Relaxed structures from a DFT study of CO2 adsorbed on Ir(111)

They can include metastable forms and reference structures, such as a clean host or a free molecule. Learned potentials proposed many of the starting structures, and made any amorphous part.

A slab (CIr96O2), relaxed in rev-vdW-DF2 with the first 64 atoms held:
99
Lattice="10.9144 0 0 -5.4572 9.4522 0 0 0 27.5" pbc="T T F"
Ir 1.364 0.788 6
Ir 4.093 0.788 6
Ir 6.822 0.788 6
Ir 9.55 0.788 6
Ir 0 3.151 6
Ir 2.729 3.151 6
Ir 5.457 3.151 6
Ir 8.186 3.151 6
Ir -1.364 5.514 6
Ir 1.364 5.514 6
Ir 4.093 5.514 6
Ir 6.822 5.514 6
Ir -2.729 7.877 6
Ir 0 7.877 6
Ir 2.729 7.877 6
Ir 5.457 7.877 6
Ir 0 0 8.228
Ir 2.729 0 8.228
Ir 5.457 0 8.228
Ir 8.186 0 8.228
Ir -1.364 2.363 8.228
Ir 1.364 2.363 8.228
Ir 4.093 2.363 8.228
Ir 6.822 2.363 8.228
Ir -2.729 4.726 8.228
Ir 0 4.726 8.228
Ir 2.729 4.726 8.228
Ir 5.457 4.726 8.228
Ir -4.093 7.089 8.228
Ir -1.364 7.089 8.228
Ir 1.364 7.089 8.228
Ir 4.093 7.089 8.228
Ir 0 1.575 10.456
Ir 2.729 1.575 10.456
Ir 5.457 1.575 10.456
Ir 8.186 1.575 10.456
Ir -1.364 3.938 10.456
Ir 1.364 3.938 10.456
Ir 4.093 3.938 10.456
Ir 6.822 3.938 10.456
Ir -2.729 6.301 10.456
Ir 0 6.301 10.456
Ir 2.729 6.301 10.456
Ir 5.457 6.301 10.456
Ir -4.093 8.665 10.456
Ir -1.364 8.665 10.456
Ir 1.364 8.665 10.456
Ir 4.093 8.665 10.456
Ir 1.364 0.788 12.684
Ir 4.093 0.788 12.684
Ir 6.822 0.788 12.684
Ir 9.55 0.788 12.684
Ir 0 3.151 12.684
Ir 2.729 3.151 12.684
Ir 5.457 3.151 12.684
Ir 8.186 3.151 12.684
Ir -1.364 5.514 12.684
Ir 1.364 5.514 12.684
Ir 4.093 5.514 12.684
Ir 6.822 5.514 12.684
Ir -2.729 7.877 12.684
Ir 0 7.877 12.684
Ir 2.729 7.877 12.684
Ir 5.457 7.877 12.684
Ir 2.729 0.003 14.899
Ir -1.35 2.353 14.919
Ir 1.355 2.354 14.908
Ir 4.094 2.362 14.901
Ir 6.83 2.363 14.898
Ir -2.708 4.713 14.937
Ir -0.008 4.711 14.922
Ir 2.729 4.722 14.895
Ir 5.467 4.728 14.896
Ir -4.086 7.089 14.904
Ir -1.36 7.085 14.899
Ir 1.368 7.084 14.898
Ir 4.103 7.094 14.898
Ir -5.452 9.451 14.888
Ir 0.003 9.451 14.897
Ir 2.738 9.451 14.894
Ir 8.154 1.548 17.069
Ir 2.746 1.57 17.085
Ir 5.462 1.57 17.08
Ir -1.356 3.946 17.146
Ir 4.114 3.937 17.081
Ir 6.816 3.934 17.08
Ir 1.422 3.955 17.064
Ir -2.723 6.319 17.082
Ir 0.018 6.316 17.078
Ir 2.747 6.301 17.08
Ir 5.468 6.301 17.08
Ir -4.085 8.671 17.081
Ir -1.354 8.661 17.082
Ir 1.373 8.654 17.081
Ir 4.1 8.659 17.076
Ir 0.006 1.58 17.197
C -0.41 2.287 19.126
O -1.045 3.429 19.132
O -0.041 1.617 20.06

A slab (CIr96O2), relaxed in rev-vdW-DF2 with the first 64 atoms held:
99
Lattice="10.9144 0 0 -5.4572 9.4522 0 0 0 27.5" pbc="T T F"
Ir 1.364 0.788 6
Ir 4.093 0.788 6
Ir 6.822 0.788 6
Ir 9.55 0.788 6
Ir 0 3.151 6
Ir 2.729 3.151 6
Ir 5.457 3.151 6
Ir 8.186 3.151 6
Ir -1.364 5.514 6
Ir 1.364 5.514 6
Ir 4.093 5.514 6
Ir 6.822 5.514 6
Ir -2.729 7.877 6
Ir 0 7.877 6
Ir 2.729 7.877 6
Ir 5.457 7.877 6
Ir 0 0 8.228
Ir 2.729 0 8.228
Ir 5.457 0 8.228
Ir 8.186 0 8.228
Ir -1.364 2.363 8.228
Ir 1.364 2.363 8.228
Ir 4.093 2.363 8.228
Ir 6.822 2.363 8.228
Ir -2.729 4.726 8.228
Ir 0 4.726 8.228
Ir 2.729 4.726 8.228
Ir 5.457 4.726 8.228
Ir -4.093 7.089 8.228
Ir -1.364 7.089 8.228
Ir 1.364 7.089 8.228
Ir 4.093 7.089 8.228
Ir 0 1.575 10.456
Ir 2.729 1.575 10.456
Ir 5.457 1.575 10.456
Ir 8.186 1.575 10.456
Ir -1.364 3.938 10.456
Ir 1.364 3.938 10.456
Ir 4.093 3.938 10.456
Ir 6.822 3.938 10.456
Ir -2.729 6.301 10.456
Ir 0 6.301 10.456
Ir 2.729 6.301 10.456
Ir 5.457 6.301 10.456
Ir -4.093 8.665 10.456
Ir -1.364 8.665 10.456
Ir 1.364 8.665 10.456
Ir 4.093 8.665 10.456
Ir 1.364 0.788 12.684
Ir 4.093 0.788 12.684
Ir 6.822 0.788 12.684
Ir 9.55 0.788 12.684
Ir 0 3.151 12.684
Ir 2.729 3.151 12.684
Ir 5.457 3.151 12.684
Ir 8.186 3.151 12.684
Ir -1.364 5.514 12.684
Ir 1.364 5.514 12.684
Ir 4.093 5.514 12.684
Ir 6.822 5.514 12.684
Ir -2.729 7.877 12.684
Ir 0 7.877 12.684
Ir 2.729 7.877 12.684
Ir 5.457 7.877 12.684
Ir -1.36 2.361 14.903
Ir 1.368 2.361 14.903
Ir 4.097 2.361 14.903
Ir 6.825 2.361 14.903
Ir -2.724 4.724 14.902
Ir 0.004 4.724 14.902
Ir 2.732 4.724 14.902
Ir 5.461 4.724 14.904
Ir -4.089 7.087 14.902
Ir -1.36 7.087 14.903
Ir 1.368 7.087 14.903
Ir 4.097 7.087 14.902
Ir -5.453 9.45 14.903
Ir -2.725 9.45 14.903
Ir 0.004 9.449 14.902
Ir 2.733 9.45 14.903
Ir 0.013 1.568 17.085
Ir 2.741 1.568 17.085
Ir 5.47 1.566 17.085
Ir 8.199 1.568 17.085
Ir -1.351 3.931 17.084
Ir 1.377 3.931 17.084
Ir 4.104 3.931 17.085
Ir 6.837 3.931 17.084
Ir -2.716 6.295 17.084
Ir 0.013 6.294 17.085
Ir 2.741 6.295 17.085
Ir 5.47 6.296 17.085
Ir -4.08 8.657 17.085
Ir -1.351 8.657 17.085
Ir 1.377 8.657 17.085
Ir 4.106 8.657 17.085
O 4.363 3.97 20.511
C 5.533 3.963 20.493
O 6.703 3.956 20.476

A slab (CIr96O2), relaxed in rev-vdW-DF2 with the first 64 atoms held:
99
Lattice="10.9144 0 0 -5.4572 9.4522 0 0 0 27.5" pbc="T T F"
Ir 1.364 0.788 6
Ir 4.093 0.788 6
Ir 6.822 0.788 6
Ir 9.55 0.788 6
Ir 0 3.151 6
Ir 2.729 3.151 6
Ir 5.457 3.151 6
Ir 8.186 3.151 6
Ir -1.364 5.514 6
Ir 1.364 5.514 6
Ir 4.093 5.514 6
Ir 6.822 5.514 6
Ir -2.729 7.877 6
Ir 0 7.877 6
Ir 2.729 7.877 6
Ir 5.457 7.877 6
Ir 0 0 8.228
Ir 2.729 0 8.228
Ir 5.457 0 8.228
Ir 8.186 0 8.228
Ir -1.364 2.363 8.228
Ir 1.364 2.363 8.228
Ir 4.093 2.363 8.228
Ir 6.822 2.363 8.228
Ir -2.729 4.726 8.228
Ir 0 4.726 8.228
Ir 2.729 4.726 8.228
Ir 5.457 4.726 8.228
Ir -4.093 7.089 8.228
Ir -1.364 7.089 8.228
Ir 1.364 7.089 8.228
Ir 4.093 7.089 8.228
Ir 0 1.575 10.456
Ir 2.729 1.575 10.456
Ir 5.457 1.575 10.456
Ir 8.186 1.575 10.456
Ir -1.364 3.938 10.456
Ir 1.364 3.938 10.456
Ir 4.093 3.938 10.456
Ir 6.822 3.938 10.456
Ir -2.729 6.301 10.456
Ir 0 6.301 10.456
Ir 2.729 6.301 10.456
Ir 5.457 6.301 10.456
Ir -4.093 8.665 10.456
Ir -1.364 8.665 10.456
Ir 1.364 8.665 10.456
Ir 4.093 8.665 10.456
Ir 1.364 0.788 12.684
Ir 4.093 0.788 12.684
Ir 6.822 0.788 12.684
Ir 9.55 0.788 12.684
Ir 0 3.151 12.684
Ir 2.729 3.151 12.684
Ir 5.457 3.151 12.684
Ir 8.186 3.151 12.684
Ir -1.364 5.514 12.684
Ir 1.364 5.514 12.684
Ir 4.093 5.514 12.684
Ir 6.822 5.514 12.684
Ir -2.729 7.877 12.684
Ir 0 7.877 12.684
Ir 2.729 7.877 12.684
Ir 5.457 7.877 12.684
Ir -1.36 2.361 14.903
Ir 1.368 2.36 14.902
Ir 4.097 2.361 14.902
Ir 6.825 2.361 14.903
Ir -2.725 4.724 14.903
Ir 0.004 4.724 14.903
Ir 2.732 4.724 14.904
Ir 5.461 4.724 14.902
Ir -4.089 7.087 14.903
Ir -1.361 7.087 14.902
Ir 1.368 7.087 14.903
Ir 4.097 7.087 14.902
Ir -5.453 9.45 14.902
Ir -2.724 9.45 14.903
Ir 0.004 9.45 14.903
Ir 2.732 9.45 14.903
Ir 0.012 1.568 17.084
Ir 2.742 1.567 17.084
Ir 5.47 1.568 17.085
Ir 8.199 1.568 17.085
Ir -1.352 3.931 17.085
Ir 1.376 3.929 17.084
Ir 4.107 3.93 17.085
Ir 6.834 3.931 17.085
Ir -2.716 6.294 17.085
Ir 0.011 6.295 17.085
Ir 2.742 6.295 17.085
Ir 5.47 6.294 17.085
Ir -4.08 8.657 17.085
Ir -1.351 8.657 17.085
Ir 1.377 8.657 17.085
Ir 4.106 8.657 17.084
O 1.434 4.045 20.473
C 2.033 5.05 20.492
O 2.632 6.055 20.512

A slab (CIr96O2), relaxed in rev-vdW-DF2 with the first 64 atoms held:
99
Lattice="10.9144 0 0 -5.4572 9.4522 0 0 0 27.5" pbc="T T F"
Ir 1.364 0.788 6
Ir 4.093 0.788 6
Ir 6.822 0.788 6
Ir 9.55 0.788 6
Ir 0 3.151 6
Ir 2.729 3.151 6
Ir 5.457 3.151 6
Ir 8.186 3.151 6
Ir -1.364 5.514 6
Ir 1.364 5.514 6
Ir 4.093 5.514 6
Ir 6.822 5.514 6
Ir -2.729 7.877 6
Ir 0 7.877 6
Ir 2.729 7.877 6
Ir 5.457 7.877 6
Ir 0 0 8.228
Ir 2.729 0 8.228
Ir 5.457 0 8.228
Ir 8.186 0 8.228
Ir -1.364 2.363 8.228
Ir 1.364 2.363 8.228
Ir 4.093 2.363 8.228
Ir 6.822 2.363 8.228
Ir -2.729 4.726 8.228
Ir 0 4.726 8.228
Ir 2.729 4.726 8.228
Ir 5.457 4.726 8.228
Ir -4.093 7.089 8.228
Ir -1.364 7.089 8.228
Ir 1.364 7.089 8.228
Ir 4.093 7.089 8.228
Ir 0 1.575 10.456
Ir 2.729 1.575 10.456
Ir 5.457 1.575 10.456
Ir 8.186 1.575 10.456
Ir -1.364 3.938 10.456
Ir 1.364 3.938 10.456
Ir 4.093 3.938 10.456
Ir 6.822 3.938 10.456
Ir -2.729 6.301 10.456
Ir 0 6.301 10.456
Ir 2.729 6.301 10.456
Ir 5.457 6.301 10.456
Ir -4.093 8.665 10.456
Ir -1.364 8.665 10.456
Ir 1.364 8.665 10.456
Ir 4.093 8.665 10.456
Ir 1.364 0.788 12.684
Ir 4.093 0.788 12.684
Ir 6.822 0.788 12.684
Ir 9.55 0.788 12.684
Ir 0 3.151 12.684
Ir 2.729 3.151 12.684
Ir 5.457 3.151 12.684
Ir 8.186 3.151 12.684
Ir -1.364 5.514 12.684
Ir 1.364 5.514 12.684
Ir 4.093 5.514 12.684
Ir 6.822 5.514 12.684
Ir -2.729 7.877 12.684
Ir 0 7.877 12.684
Ir 2.729 7.877 12.684
Ir 5.457 7.877 12.684
Ir -1.36 2.361 14.903
Ir 1.368 2.361 14.902
Ir 4.097 2.361 14.903
Ir 6.826 2.361 14.902
Ir -2.724 4.724 14.902
Ir 0.004 4.724 14.903
Ir 2.732 4.724 14.903
Ir 5.461 4.724 14.903
Ir -4.089 7.087 14.903
Ir -1.36 7.086 14.902
Ir 1.368 7.087 14.902
Ir 4.097 7.087 14.903
Ir -5.454 9.45 14.903
Ir -2.725 9.45 14.903
Ir 2.733 9.45 14.902
Ir 0.004 9.45 14.904
Ir 0.013 1.568 17.085
Ir 2.74 1.569 17.084
Ir 5.471 1.57 17.085
Ir 8.199 1.568 17.085
Ir -1.352 3.931 17.085
Ir 1.377 3.931 17.085
Ir 4.106 3.931 17.085
Ir 6.834 3.931 17.084
Ir -2.716 6.294 17.084
Ir 0.013 6.294 17.085
Ir 2.741 6.294 17.085
Ir 5.47 6.294 17.085
Ir -4.08 8.657 17.085
Ir -1.353 8.655 17.085
Ir 1.378 8.656 17.085
Ir 4.105 8.657 17.085
C 4.772 0.405 20.492
O 5.347 1.424 20.49
O -1.26 8.838 20.493

A slab (CIr96O2), relaxed in rev-vdW-DF2 with the first 64 atoms held:
99
Lattice="10.9144 0 0 -5.4572 9.4522 0 0 0 27.5" pbc="T T F"
Ir 1.364 0.788 6
Ir 4.093 0.788 6
Ir 6.822 0.788 6
Ir 9.55 0.788 6
Ir 0 3.151 6
Ir 2.729 3.151 6
Ir 5.457 3.151 6
Ir 8.186 3.151 6
Ir -1.364 5.514 6
Ir 1.364 5.514 6
Ir 4.093 5.514 6
Ir 6.822 5.514 6
Ir -2.729 7.877 6
Ir 0 7.877 6
Ir 2.729 7.877 6
Ir 5.457 7.877 6
Ir 0 0 8.228
Ir 2.729 0 8.228
Ir 5.457 0 8.228
Ir 8.186 0 8.228
Ir -1.364 2.363 8.228
Ir 1.364 2.363 8.228
Ir 4.093 2.363 8.228
Ir 6.822 2.363 8.228
Ir -2.729 4.726 8.228
Ir 0 4.726 8.228
Ir 2.729 4.726 8.228
Ir 5.457 4.726 8.228
Ir -4.093 7.089 8.228
Ir -1.364 7.089 8.228
Ir 1.364 7.089 8.228
Ir 4.093 7.089 8.228
Ir 0 1.575 10.456
Ir 2.729 1.575 10.456
Ir 5.457 1.575 10.456
Ir 8.186 1.575 10.456
Ir -1.364 3.938 10.456
Ir 1.364 3.938 10.456
Ir 4.093 3.938 10.456
Ir 6.822 3.938 10.456
Ir -2.729 6.301 10.456
Ir 0 6.301 10.456
Ir 2.729 6.301 10.456
Ir 5.457 6.301 10.456
Ir -4.093 8.665 10.456
Ir -1.364 8.665 10.456
Ir 1.364 8.665 10.456
Ir 4.093 8.665 10.456
Ir 1.364 0.788 12.684
Ir 4.093 0.788 12.684
Ir 6.822 0.788 12.684
Ir 9.55 0.788 12.684
Ir 0 3.151 12.684
Ir 2.729 3.151 12.684
Ir 5.457 3.151 12.684
Ir 8.186 3.151 12.684
Ir -1.364 5.514 12.684
Ir 1.364 5.514 12.684
Ir 4.093 5.514 12.684
Ir 6.822 5.514 12.684
Ir -2.729 7.877 12.684
Ir 0 7.877 12.684
Ir 2.729 7.877 12.684
Ir 5.457 7.877 12.684
Ir 2.734 0.027 14.942
Ir 5.457 0.002 14.905
Ir 1.371 2.362 14.89
Ir 4.097 2.372 14.911
Ir 6.819 2.361 14.898
Ir 9.549 2.361 14.893
Ir -2.725 4.725 14.896
Ir 0.028 4.709 14.944
Ir 2.743 4.718 14.914
Ir 5.464 4.723 14.884
Ir -4.09 7.084 14.894
Ir -1.361 7.087 14.902
Ir 1.368 7.082 14.903
Ir 4.094 7.08 14.897
Ir -5.455 9.446 14.897
Ir 2.729 9.447 14.897
Ir -0.04 1.543 17.064
Ir 2.698 1.544 17.124
Ir 5.488 1.549 17.085
Ir 8.186 1.567 17.081
Ir -1.381 3.929 17.081
Ir 1.333 3.911 17.129
Ir 6.832 3.932 17.075
Ir -2.726 6.294 17.079
Ir 0.005 6.299 17.086
Ir 2.731 6.321 17.084
Ir 5.463 6.292 17.076
Ir -4.093 8.638 17.081
Ir -1.354 8.649 17.085
Ir 4.099 8.648 17.081
Ir 1.37 8.652 17.086
Ir 4.139 3.948 17.161
O 2.224 2.856 18.849
C 3.426 3.546 19.022
O 3.877 3.809 20.097
